Relaxed structures from a DFT study of Rh(acac)(CO) adsorbed on Si-terminated MnP-type RhSi(011) (axes b < a < c)

They can include metastable forms and reference structures, such as a clean host or a free molecule. Learned potentials proposed many of the starting structures, and made any amorphous part.

A slab (C6H7O3Rh49Si48), relaxed in rev-vdW-DF2 with the first 48 atoms held:
113
Lattice="13.2151 0 0 -5.5688 11.9845 0 0 0 25" pbc="T T F"
Si 12.645 1.027 6
Si 5.431 1.414 6
Si 7.949 4.023 6
Si 0.735 4.41 6
Si 3.253 7.019 6
Si 9.255 7.406 6
Si -1.443 10.016 6
Si 4.559 10.403 6
Rh 10.353 0.718 6.726
Rh 1.421 2.201 6.726
Rh 5.657 3.714 6.726
Rh 9.94 5.197 6.726
Rh 0.961 6.71 6.726
Rh 5.244 8.194 6.726
Rh -3.735 9.707 6.726
Rh 0.548 11.19 6.726
Rh 3.475 0.243 6.992
Rh 7.711 1.756 6.992
Rh -1.221 3.239 6.992
Rh 3.015 4.752 6.992
Rh 7.298 6.235 6.992
Rh -1.681 7.748 6.992
Rh 2.602 9.231 6.992
Rh 6.838 10.744 6.992
Si 3.701 2.543 7.718
Si 9.702 2.93 7.718
Si -0.995 5.539 7.718
Si 5.006 5.926 7.718
Si 7.524 8.535 7.718
Si 0.31 8.922 7.718
Si 2.828 11.531 7.718
Si -4.386 11.918 7.718
Si 0.161 2.173 8.795
Si 6.162 2.559 8.795
Si 8.68 5.169 8.795
Si 1.466 5.556 8.795
Si 3.984 8.165 8.795
Si -3.23 8.552 8.795
Si -0.712 11.161 8.795
Si 5.289 11.548 8.795
Rh 6.848 0.35 9.521
Rh 11.084 1.863 9.521
Rh 2.152 3.346 9.521
Rh 6.388 4.859 9.521
Rh -2.544 6.343 9.521
Rh 1.692 7.856 9.521
Rh 5.975 9.339 9.521
Rh -3.004 10.852 9.521
Rh 4.227 1.396 9.731
Rh 8.437 2.911 9.739
Rh -0.469 4.397 9.739
Rh 3.742 5.916 9.736
Rh 8.049 7.385 9.727
Rh -0.954 8.922 9.734
Rh 3.366 10.386 9.709
Rh 7.565 11.911 9.721
Si 1.076 10.091 10.424
Si 9.114 0.7 10.494
Si 1.927 1.082 10.477
Si 4.43 3.703 10.485
Si 10.449 4.073 10.478
Si -0.271 6.705 10.499
Si 5.754 7.08 10.483
Si 8.239 9.699 10.465
Si 5.632 0.426 11.679
Si 11.692 0.776 11.666
Si 0.916 3.457 11.672
Si 7.007 3.765 11.668
Si 9.431 6.433 11.664
Si 2.287 6.77 11.677
Si 4.776 9.417 11.674
Si -2.416 9.756 11.664
Rh 2.444 9.123 12.13
Rh 3.305 0.15 12.238
Rh 7.124 6.146 12.233
Rh 6.84 10.563 12.225
Rh 7.697 1.546 12.287
Rh -1.387 3.149 12.262
Rh 3.015 4.562 12.267
Rh -1.693 7.539 12.266
Rh -0.19 10.097 12.375
Rh 0.712 1.159 12.493
Rh 5.016 2.619 12.496
Rh 9.23 4.139 12.494
Rh 0.322 5.64 12.52
Rh 4.532 7.141 12.477
Rh 8.818 8.603 12.454
Rh 4.119 11.589 12.495
Si 9.925 1.914 13.048
Si 2.711 2.325 13.038
Si 5.252 4.936 13.047
Si -4.179 10.913 13.05
Si -1.995 5.324 13.051
Si 0.523 7.957 13.15
Si 6.553 8.328 13.224
Si 1.801 11.279 13.191
Rh 1.373 9.536 14.695
H 4.037 8.785 14.815
O 6.513 8.357 14.951
C 4.275 7.937 15.469
C 5.61 7.69 15.684
C 0.142 10.363 15.84
O 1.979 7.812 15.865
C 3.12 7.3 16.032
H 6.565 5.846 16.098
H 3.868 5.287 16.338
O -0.737 10.862 16.401
C 6.245 6.751 16.649
H 2.147 5.559 16.765
C 3.153 5.994 16.78
H 7.161 7.217 17.038
H 5.596 6.458 17.477
H 3.439 6.16 17.831

A slab (C6H7O3Rh49Si48), relaxed in rev-vdW-DF2 with the first 48 atoms held:
113
Lattice="13.2151 0 0 -5.5688 11.9845 0 0 0 25" pbc="T T F"
Si 12.645 1.027 6
Si 5.431 1.414 6
Si 7.949 4.023 6
Si 0.735 4.41 6
Si 3.253 7.019 6
Si 9.255 7.406 6
Si -1.443 10.016 6
Si 4.559 10.403 6
Rh 10.353 0.718 6.726
Rh 1.421 2.201 6.726
Rh 5.657 3.714 6.726
Rh 9.94 5.197 6.726
Rh 0.961 6.71 6.726
Rh 5.244 8.194 6.726
Rh -3.735 9.707 6.726
Rh 0.548 11.19 6.726
Rh 3.475 0.243 6.992
Rh 7.711 1.756 6.992
Rh -1.221 3.239 6.992
Rh 3.015 4.752 6.992
Rh 7.298 6.235 6.992
Rh -1.681 7.748 6.992
Rh 2.602 9.231 6.992
Rh 6.838 10.744 6.992
Si 3.701 2.543 7.718
Si 9.702 2.93 7.718
Si -0.995 5.539 7.718
Si 5.006 5.926 7.718
Si 7.524 8.535 7.718
Si 0.31 8.922 7.718
Si 2.828 11.531 7.718
Si -4.386 11.918 7.718
Si 0.161 2.173 8.795
Si 6.162 2.559 8.795
Si 8.68 5.169 8.795
Si 1.466 5.556 8.795
Si 3.984 8.165 8.795
Si -3.23 8.552 8.795
Si -0.712 11.161 8.795
Si 5.289 11.548 8.795
Rh 6.848 0.35 9.521
Rh 11.084 1.863 9.521
Rh 2.152 3.346 9.521
Rh 6.388 4.859 9.521
Rh -2.544 6.343 9.521
Rh 1.692 7.856 9.521
Rh 5.975 9.339 9.521
Rh -3.004 10.852 9.521
Rh 4.224 1.392 9.726
Rh 8.439 2.921 9.734
Rh -0.459 4.408 9.748
Rh 3.741 5.914 9.716
Rh 8.044 7.388 9.734
Rh -0.95 8.916 9.728
Rh 7.568 11.908 9.731
Rh 3.347 10.382 9.755
Si 9.118 0.714 10.481
Si 1.939 1.086 10.483
Si 4.429 3.699 10.477
Si 10.452 4.081 10.471
Si -0.277 6.723 10.487
Si 5.744 7.074 10.488
Si 8.252 9.696 10.483
Si 1.054 10.069 10.499
Si 2.31 6.779 11.578
Si 5.61 0.469 11.675
Si 11.702 0.787 11.66
Si 0.961 3.41 11.686
Si 6.988 3.784 11.679
Si 9.427 6.455 11.665
Si 4.756 9.458 11.655
Si -2.385 9.79 11.659
Rh 3.008 4.583 12.219
Rh 3.305 0.18 12.257
Rh 7.702 1.573 12.266
Rh -1.379 3.157 12.251
Rh 7.123 6.151 12.258
Rh -1.687 7.568 12.265
Rh 2.456 9.117 12.276
Rh 6.843 10.566 12.266
Rh 0.709 1.16 12.469
Rh 4.982 2.632 12.493
Rh 9.229 4.159 12.483
Rh 0.334 5.588 12.455
Rh 8.841 8.63 12.503
Rh -0.169 10.149 12.504
Rh 4.141 11.628 12.493
Rh 4.566 7.184 12.56
Si 9.937 1.951 13.035
Si -1.98 5.333 13.024
Si -4.139 10.944 13.041
Si 1.837 11.31 13.046
Si 5.211 4.937 13.07
Si 6.549 8.339 13.067
Si 0.428 7.987 13.227
Si 2.7 2.335 13.292
Rh 2.214 6.86 14.076
O 2.523 2.581 14.973
C 3.103 8.108 15.14
O 1.932 5.202 15.343
H 0.86 0.44 15.496
H -0.748 5.961 15.784
O 3.59 8.893 15.838
C 1.605 2.387 15.915
C 1.009 4.81 16.105
C 1.371 0.97 16.321
H 2.332 0.459 16.48
C 0.91 3.428 16.482
C -0.023 5.781 16.599
H 0.451 6.747 16.823
H 0.75 0.897 17.222
H 0.174 3.172 17.243
H -0.571 5.406 17.472

A slab (C6H7O3Rh49Si48), relaxed in rev-vdW-DF2 with the first 48 atoms held:
113
Lattice="13.2151 0 0 -5.5688 11.9845 0 0 0 25" pbc="T T F"
Si 12.645 1.027 6
Si 5.431 1.414 6
Si 7.949 4.023 6
Si 0.735 4.41 6
Si 3.253 7.019 6
Si 9.255 7.406 6
Si -1.443 10.016 6
Si 4.559 10.403 6
Rh 10.353 0.718 6.726
Rh 1.421 2.201 6.726
Rh 5.657 3.714 6.726
Rh 9.94 5.197 6.726
Rh 0.961 6.71 6.726
Rh 5.244 8.194 6.726
Rh -3.735 9.707 6.726
Rh 0.548 11.19 6.726
Rh 3.475 0.243 6.992
Rh 7.711 1.756 6.992
Rh -1.221 3.239 6.992
Rh 3.015 4.752 6.992
Rh 7.298 6.235 6.992
Rh -1.681 7.748 6.992
Rh 2.602 9.231 6.992
Rh 6.838 10.744 6.992
Si 3.701 2.543 7.718
Si 9.702 2.93 7.718
Si -0.995 5.539 7.718
Si 5.006 5.926 7.718
Si 7.524 8.535 7.718
Si 0.31 8.922 7.718
Si 2.828 11.531 7.718
Si -4.386 11.918 7.718
Si 0.161 2.173 8.795
Si 6.162 2.559 8.795
Si 8.68 5.169 8.795
Si 1.466 5.556 8.795
Si 3.984 8.165 8.795
Si -3.23 8.552 8.795
Si -0.712 11.161 8.795
Si 5.289 11.548 8.795
Rh 6.848 0.35 9.521
Rh 11.084 1.863 9.521
Rh 2.152 3.346 9.521
Rh 6.388 4.859 9.521
Rh -2.544 6.343 9.521
Rh 1.692 7.856 9.521
Rh 5.975 9.339 9.521
Rh -3.004 10.852 9.521
Rh 4.223 1.4 9.738
Rh 8.449 2.934 9.746
Rh -0.469 4.392 9.727
Rh 8.059 7.386 9.69
Rh 3.356 10.38 9.733
Rh 7.569 11.909 9.732
Rh 3.751 5.938 9.758
Rh -0.951 8.91 9.761
Si 5.769 7.09 10.446
Si 9.127 0.707 10.47
Si 1.928 1.082 10.491
Si 4.426 3.707 10.502
Si 10.474 4.073 10.489
Si -0.279 6.694 10.498
Si 8.248 9.691 10.476
Si 1.067 10.07 10.477
Si 9.43 6.425 11.566
Si 5.603 0.464 11.665
Si 11.711 0.772 11.668
Si 0.917 3.445 11.667
Si 6.947 3.787 11.68
Si 2.277 6.756 11.678
Si 4.771 9.391 11.714
Si -2.386 9.8 11.656
Rh 7.144 6.145 12.113
Rh 7.7 1.563 12.249
Rh 6.832 10.535 12.241
Rh 3.307 0.17 12.268
Rh -1.389 3.149 12.271
Rh 3.003 4.546 12.259
Rh -1.748 7.555 12.27
Rh 2.434 9.132 12.254
Rh 0.711 1.156 12.508
Rh 5.011 2.637 12.519
Rh 9.174 4.131 12.452
Rh 0.281 5.61 12.506
Rh 4.497 7.067 12.48
Rh 8.84 8.647 12.519
Rh -0.16 10.146 12.488
Rh 4.142 11.602 12.477
Si 9.929 1.933 13.029
Si 0.503 7.923 13.042
Si 1.84 11.319 13.023
Si 2.7 2.346 13.087
Si -4.173 10.927 13.07
Si 5.268 4.949 13.218
Si 6.575 8.263 13.212
Si -1.946 5.241 13.251
Rh 9.479 6.41 14.065
C 5.035 7.12 14.719
O 6.064 8.069 14.815
C 5.433 5.679 15.073
C -2.94 7.723 15.125
H 3.49 8.58 15.097
H 7.384 3.235 15.265
H 2.955 6.882 15.289
O 7.802 5.94 15.381
C 3.791 7.581 15.439
C 6.767 5.254 15.52
H 4.635 5.181 15.644
O -2.417 8.491 15.811
C 6.894 3.846 16.046
H 5.929 3.386 16.293
H 4.021 7.632 16.521
H 7.553 3.846 16.925

A slab (C6H7O3Rh49Si48), relaxed in rev-vdW-DF2 with the first 48 atoms held:
113
Lattice="13.2151 0 0 -5.5688 11.9845 0 0 0 25" pbc="T T F"
Si 12.645 1.027 6
Si 5.431 1.414 6
Si 7.949 4.023 6
Si 0.735 4.41 6
Si 3.253 7.019 6
Si 9.255 7.406 6
Si -1.443 10.016 6
Si 4.559 10.403 6
Rh 10.353 0.718 6.726
Rh 1.421 2.201 6.726
Rh 5.657 3.714 6.726
Rh 9.94 5.197 6.726
Rh 0.961 6.71 6.726
Rh 5.244 8.194 6.726
Rh -3.735 9.707 6.726
Rh 0.548 11.19 6.726
Rh 3.475 0.243 6.992
Rh 7.711 1.756 6.992
Rh -1.221 3.239 6.992
Rh 3.015 4.752 6.992
Rh 7.298 6.235 6.992
Rh -1.681 7.748 6.992
Rh 2.602 9.231 6.992
Rh 6.838 10.744 6.992
Si 3.701 2.543 7.718
Si 9.702 2.93 7.718
Si -0.995 5.539 7.718
Si 5.006 5.926 7.718
Si 7.524 8.535 7.718
Si 0.31 8.922 7.718
Si 2.828 11.531 7.718
Si -4.386 11.918 7.718
Si 0.161 2.173 8.795
Si 6.162 2.559 8.795
Si 8.68 5.169 8.795
Si 1.466 5.556 8.795
Si 3.984 8.165 8.795
Si -3.23 8.552 8.795
Si -0.712 11.161 8.795
Si 5.289 11.548 8.795
Rh 6.848 0.35 9.521
Rh 11.084 1.863 9.521
Rh 2.152 3.346 9.521
Rh 6.388 4.859 9.521
Rh -2.544 6.343 9.521
Rh 1.692 7.856 9.521
Rh 5.975 9.339 9.521
Rh -3.004 10.852 9.521
Rh 4.222 1.393 9.726
Rh 8.438 2.924 9.732
Rh 3.738 5.918 9.728
Rh 8.046 7.386 9.726
Rh -0.951 8.913 9.726
Rh 7.569 11.907 9.737
Rh -0.463 4.409 9.752
Rh 3.349 10.384 9.752
Si 9.12 0.717 10.473
Si 1.929 1.083 10.487
Si 4.432 3.721 10.468
Si 10.445 4.082 10.474
Si -0.278 6.721 10.497
Si 5.758 7.066 10.478
Si 8.248 9.694 10.488
Si 1.053 10.067 10.49
Si 2.294 6.766 11.588
Si 5.615 0.448 11.662
Si 11.716 0.79 11.667
Si 0.929 3.44 11.661
Si 6.963 3.813 11.707
Si 9.418 6.453 11.666
Si 4.764 9.456 11.65
Si -2.394 9.779 11.656
Rh 7.125 6.157 12.25
Rh 2.462 9.115 12.248
Rh 3.313 0.162 12.26
Rh 7.699 1.574 12.255
Rh -1.387 3.157 12.255
Rh 3.015 4.574 12.257
Rh -1.698 7.565 12.266
Rh 6.839 10.566 12.275
Rh 5.006 2.623 12.428
Rh 0.724 1.171 12.516
Rh 9.222 4.157 12.489
Rh 0.324 5.593 12.485
Rh 4.561 7.16 12.513
Rh 8.833 8.632 12.508
Rh -0.169 10.136 12.498
Rh 4.14 11.627 12.481
Si 9.93 1.947 13.027
Si -1.995 5.333 13.038
Si 1.836 11.308 13.034
Si 2.734 2.347 13.062
Si 6.536 8.317 13.074
Si -4.148 10.934 13.055
Si 0.408 7.978 13.244
Si 5.216 4.942 13.286
Rh 2.26 6.966 14.075
H 6.338 2.256 15.021
O 5.295 4.72 14.992
C 3.117 8.348 14.986
H 0.629 3.78 15.08
O 2.703 5.565 15.601
O 3.605 9.161 15.647
C 4.9 3.662 15.708
C 2.494 4.367 15.914
C 5.977 2.67 15.983
C 3.6 3.465 16.121
C 1.086 3.876 16.084
H 6.84 3.18 16.44
H 5.64 1.85 16.628
H 3.391 2.532 16.646
H 1.03 2.901 16.583
H 0.496 4.625 16.631
